Relaxed structures from a DFT study of Ru(CH2) adsorbed on Ru(0001)

They can include metastable forms and reference structures, such as a clean host or a free molecule. Learned potentials proposed many of the starting structures, and made any amorphous part.

A slab (CH2Ru65), relaxed in rev-vdW-DF2 with the first 32 atoms held:
68
Lattice="10.8425 0 0 -5.4212 9.3898 0 0 0 22.5" pbc="T T F"
Ru 0 1.565 6
Ru 2.711 1.565 6
Ru 5.421 1.565 6
Ru 8.132 1.565 6
Ru -1.355 3.912 6
Ru 1.355 3.912 6
Ru 4.066 3.912 6
Ru 6.777 3.912 6
Ru -2.711 6.26 6
Ru 0 6.26 6
Ru 2.711 6.26 6
Ru 5.421 6.26 6
Ru -4.066 8.607 6
Ru -1.355 8.607 6
Ru 1.355 8.607 6
Ru 4.066 8.607 6
Ru 1.355 0.783 8.138
Ru 4.066 0.783 8.138
Ru 6.777 0.783 8.138
Ru 9.487 0.783 8.138
Ru 0 3.13 8.138
Ru 2.711 3.13 8.138
Ru 5.421 3.13 8.138
Ru 8.132 3.13 8.138
Ru -1.355 5.477 8.138
Ru 1.355 5.477 8.138
Ru 4.066 5.477 8.138
Ru 6.777 5.477 8.138
Ru -2.711 7.825 8.138
Ru 0 7.825 8.138
Ru 2.711 7.825 8.138
Ru 5.421 7.825 8.138
Ru 0.005 1.566 10.261
Ru 2.716 1.561 10.276
Ru 5.426 1.558 10.269
Ru 8.139 1.562 10.276
Ru -1.349 3.914 10.265
Ru 1.359 3.916 10.264
Ru 4.074 3.909 10.265
Ru 6.778 3.909 10.271
Ru 5.427 6.25 10.254
Ru -2.703 6.263 10.255
Ru 0.006 6.254 10.27
Ru 2.715 6.261 10.255
Ru -4.073 8.602 10.273
Ru -1.342 8.612 10.275
Ru 1.356 8.608 10.275
Ru 4.086 8.602 10.276
Ru 1.367 0.797 12.33
Ru 4.064 0.79 12.331
Ru 6.786 0.793 12.329
Ru 9.481 0.796 12.331
Ru 0.003 3.131 12.326
Ru 2.712 3.141 12.334
Ru 8.128 3.142 12.334
Ru -1.372 5.481 12.334
Ru 1.373 5.479 12.335
Ru -2.671 7.843 12.325
Ru 0 7.816 12.332
Ru 2.678 7.839 12.325
Ru 5.421 3.119 12.353
Ru 3.951 5.414 12.399
Ru 6.889 5.422 12.393
Ru 5.426 7.932 12.425
Ru 5.42 6.046 14.152
C 5.409 8.027 14.502
H -4.524 8.394 15.01
H 4.49 8.386 14.996

A slab (CH2Ru65), relaxed in rev-vdW-DF2 with the first 32 atoms held:
68
Lattice="10.8425 0 0 -5.4212 9.3898 0 0 0 22.5" pbc="T T F"
Ru 0 1.565 6
Ru 2.711 1.565 6
Ru 5.421 1.565 6
Ru 8.132 1.565 6
Ru -1.355 3.912 6
Ru 1.355 3.912 6
Ru 4.066 3.912 6
Ru 6.777 3.912 6
Ru -2.711 6.26 6
Ru 0 6.26 6
Ru 2.711 6.26 6
Ru 5.421 6.26 6
Ru -4.066 8.607 6
Ru -1.355 8.607 6
Ru 1.355 8.607 6
Ru 4.066 8.607 6
Ru 1.355 0.783 8.138
Ru 4.066 0.783 8.138
Ru 6.777 0.783 8.138
Ru 9.487 0.783 8.138
Ru 0 3.13 8.138
Ru 2.711 3.13 8.138
Ru 5.421 3.13 8.138
Ru 8.132 3.13 8.138
Ru -1.355 5.477 8.138
Ru 1.355 5.477 8.138
Ru 4.066 5.477 8.138
Ru 6.777 5.477 8.138
Ru -2.711 7.825 8.138
Ru 0 7.825 8.138
Ru 2.711 7.825 8.138
Ru 5.421 7.825 8.138
Ru 0.003 1.56 10.268
Ru 2.722 1.563 10.265
Ru 5.423 1.555 10.259
Ru 8.141 1.574 10.264
Ru -1.344 3.915 10.255
Ru 1.36 3.907 10.269
Ru 4.061 3.916 10.26
Ru 6.788 3.912 10.26
Ru 5.438 6.247 10.275
Ru -2.703 6.254 10.254
Ru 0.014 6.266 10.277
Ru 2.715 6.262 10.273
Ru -4.058 8.6 10.266
Ru -1.351 8.604 10.266
Ru 1.361 8.598 10.282
Ru 4.068 8.606 10.276
Ru 1.362 0.776 12.322
Ru 4.053 0.782 12.332
Ru 9.508 0.772 12.336
Ru -0.014 3.129 12.324
Ru 2.706 3.125 12.332
Ru -1.329 5.484 12.325
Ru 1.353 5.466 12.331
Ru 4.072 5.494 12.35
Ru -2.723 7.794 12.334
Ru -0.006 7.831 12.329
Ru 2.727 7.811 12.333
Ru 5.433 7.813 12.332
Ru 6.804 0.767 12.376
Ru 5.259 3.066 12.389
Ru 8.197 3.098 12.42
Ru 6.795 5.572 12.403
C 7.619 2.128 14.153
Ru 6.509 3.874 14.166
H 6.852 1.276 14.297
H 8.399 1.969 14.919

A slab (CH2Ru65), relaxed in rev-vdW-DF2 with the first 32 atoms held:
68
Lattice="10.8425 0 0 -5.4212 9.3898 0 0 0 22.5" pbc="T T F"
Ru 0 1.565 6
Ru 2.711 1.565 6
Ru 5.421 1.565 6
Ru 8.132 1.565 6
Ru -1.355 3.912 6
Ru 1.355 3.912 6
Ru 4.066 3.912 6
Ru 6.777 3.912 6
Ru -2.711 6.26 6
Ru 0 6.26 6
Ru 2.711 6.26 6
Ru 5.421 6.26 6
Ru -4.066 8.607 6
Ru -1.355 8.607 6
Ru 1.355 8.607 6
Ru 4.066 8.607 6
Ru 1.355 0.783 8.138
Ru 4.066 0.783 8.138
Ru 6.777 0.783 8.138
Ru 9.487 0.783 8.138
Ru 0 3.13 8.138
Ru 2.711 3.13 8.138
Ru 5.421 3.13 8.138
Ru 8.132 3.13 8.138
Ru -1.355 5.477 8.138
Ru 1.355 5.477 8.138
Ru 4.066 5.477 8.138
Ru 6.777 5.477 8.138
Ru -2.711 7.825 8.138
Ru 0 7.825 8.138
Ru 2.711 7.825 8.138
Ru 5.421 7.825 8.138
Ru 0.004 1.569 10.265
Ru 2.719 1.561 10.265
Ru 5.422 1.562 10.271
Ru 8.138 1.567 10.265
Ru -1.349 3.907 10.27
Ru 1.359 3.914 10.255
Ru 4.072 3.902 10.254
Ru 6.785 3.915 10.254
Ru -2.698 6.265 10.275
Ru 0 6.261 10.275
Ru 2.731 6.255 10.276
Ru 5.414 6.255 10.272
Ru -4.061 8.603 10.276
Ru -1.35 8.601 10.269
Ru 1.363 8.604 10.276
Ru 4.071 8.608 10.261
Ru 1.357 0.793 12.334
Ru 6.773 0.795 12.334
Ru 9.491 0.783 12.326
Ru 0.018 3.131 12.335
Ru 8.115 3.134 12.334
Ru -1.355 5.468 12.332
Ru 1.323 5.491 12.326
Ru 6.817 5.495 12.325
Ru -2.712 7.833 12.331
Ru 0.009 7.836 12.329
Ru 2.704 7.838 12.331
Ru 5.433 7.839 12.33
Ru 4.066 0.771 12.354
Ru 2.595 3.066 12.399
Ru 5.534 3.075 12.393
Ru 4.071 5.583 12.425
Ru 4.064 3.696 14.153
C 4.053 5.676 14.502
H 3.133 6.036 14.996
H 4.962 6.045 15.009
